Relaxed crystal structures

Cu9Zn5 (R-3m), relaxed in r2SCAN:
{"group": "R-3m", "cell": {"a": 2.598, "c": 87.635}, "sites": [["Zn", "3a", 0, 0, 0], ["Zn", "6c", 0, 0, 0.0713], ["Zn", "6c", 0, 0, 0.1426], ["Cu", "6c", 0, 0, 0.2148], ["Cu", "6c", 0, 0, 0.2861], ["Cu", "6c", 0, 0, 0.3574], ["Cu", "6c", 0, 0, 0.4287], ["Cu", "3b", 0, 0, 0.5]]}
